Relaxed point defects in La2InO2 (I4/mmm)

Each is one defect in a periodic cell, named by the atoms that it adds and removes. Nearby atoms may have rearranged, and its site needn't be the most stable one. Unless it was free, the lattice is the bulk crystal's, which may come from another functional.

One O vacancy (In12La24O23, net moment 0.2 μB), relaxed in r2SCAN:
59
Lattice="-8.2375 8.2375 0 10.2974 2.0599 -7.0078 -10.2974 -2.0599 -7.0078" pbc="T T T"
In -0.048 0.135 -13.94
La -2.155 2.059 -11.751
La -6.18 6.182 -11.714
O -2.016 0.039 -10.502
O -8.241 2.059 -10.506
O -4.13 2.061 -10.502
O -10.297 4.121 -10.5
O -6.181 4.119 -10.514
O -2.036 4.095 -10.512
O 2.02 4.076 -10.521
O -12.349 6.187 -10.508
O -8.233 6.164 -10.514
O -4.124 6.184 -10.512
O -6.214 8.274 -10.512
La -8.235 -0.009 -9.324
La -4.107 0.008 -9.308
La -12.355 4.125 -9.315
La -8.235 4.105 -9.304
La -4.117 4.122 -9.314
La 4.103 4.11 -9.324
La 0 4.214 -9.273
La -8.227 8.134 -9.257
La -4.123 8.24 -9.309
La 0.002 8.251 -9.314
In -1.908 2.026 -7.101
In 1.924 2.108 -7.083
In -6.232 2.073 -6.995
In 6.24 2.055 -6.986
In -6.168 6.137 -7.027
In 2.065 6.117 -7.03
In -14.375 6.167 -6.988
In -10.311 6.231 -7.021
In -2.07 6.222 -7.025
In 6.135 6.189 -6.99
In -10.264 1.907 -6.915
La -8.135 -0.01 -4.758
La -4.106 -0.003 -4.712
La -12.36 4.117 -4.702
La -8.246 4.106 -4.707
La -4.125 4.117 -4.7
La -0.002 4.123 -4.69
La 4.106 4.117 -4.701
La -8.229 8.235 -4.691
La -4.113 8.243 -4.702
La 0.01 8.254 -4.692
O -6.164 -0.005 -3.502
O -2.059 0.003 -3.509
O -4.121 2.059 -3.515
O -0.002 2.061 -3.504
O 4.124 2.058 -3.506
O -10.299 4.129 -3.513
O -6.187 4.112 -3.507
O -2.065 4.124 -3.504
O -12.357 6.181 -3.502
O -8.236 6.173 -3.502
O -4.119 6.178 -3.504
O -6.17 8.23 -3.504
La -2.064 2.062 -2.317
La -6.184 6.172 -2.305
